Relaxed point defects in MgGaCrO4 (Imma)

Each is one defect in a periodic cell, named by the atoms that it adds and removes. Nearby atoms may have rearranged, and its site needn't be the most stable one. Unless it was free, the lattice is the bulk crystal's, which may come from another functional.

One interstitial H atom (Cr8Ga8HMg8O32, net moment 1 μB), relaxed in r2SCAN with the lattice free:
57
Lattice="-2.9437 -2.9652 -4.1865 -8.8381 -2.9901 -4.1643 0.1073 17.779 -8.4384" pbc="T T T"
O -8.727 11.968 -14.6
O -10.047 7.415 -12.7
O -7.386 13.327 -12.712
O -4.176 13.339 -12.723
Ga -8.704 8.889 -12.606
Ga -8.719 11.836 -12.606
Ga -2.841 14.81 -12.619
O -7.37 10.378 -12.513
Mg -5.778 13.327 -11.567
O -8.534 5.942 -10.662
O -8.694 3.022 -10.593
O -8.703 9.033 -10.619
O -2.818 11.754 -10.647
O -2.838 14.942 -10.632
Cr -10.166 4.459 -10.493
Cr -7.234 10.38 -10.512
Cr -4.287 10.395 -10.534
Cr -1.369 16.296 -10.528
O -5.751 9.034 -10.412
O -5.769 11.738 -10.414
Mg -2.826 13.336 -9.474
Mg -8.907 1.422 -9.399
Mg -8.668 7.449 -9.446
O -4.398 10.403 -8.556
O -4.524 4.338 -8.501
O -7.143 4.442 -8.52
O -10.474 -1.52 -8.446
Ga -5.772 5.938 -8.422
Ga -5.741 8.916 -8.42
Ga -5.875 2.947 -8.326
O -7.055 7.43 -8.325
O -4.393 7.387 -8.324
O -1.213 13.356 -8.349
O -7.286 1.458 -8.244
Mg -2.856 4.251 -7.491
Mg -2.819 10.384 -7.368
Mg -8.863 -1.523 -7.305
O -5.918 0.088 -6.375
O -5.932 2.796 -6.362
Cr -7.368 -4.46 -6.265
Cr -7.398 1.424 -6.252
Cr -4.449 1.437 -6.263
Cr -4.314 7.49 -6.345
O -8.847 -3.113 -6.154
O -2.975 2.789 -6.179
O -3.192 5.713 -6.175
O -2.825 8.774 -6.209
O -8.868 0.077 -6.146
H -4.124 5.392 -6.149
Mg -5.907 -1.513 -5.211
O -4.317 1.459 -4.276
Ga -2.962 -0.02 -4.172
Ga -2.992 2.938 -4.181
O -7.51 -1.505 -4.067
O -4.296 -1.491 -4.08
O -1.65 4.412 -4.079
O -2.957 -0.134 -2.192
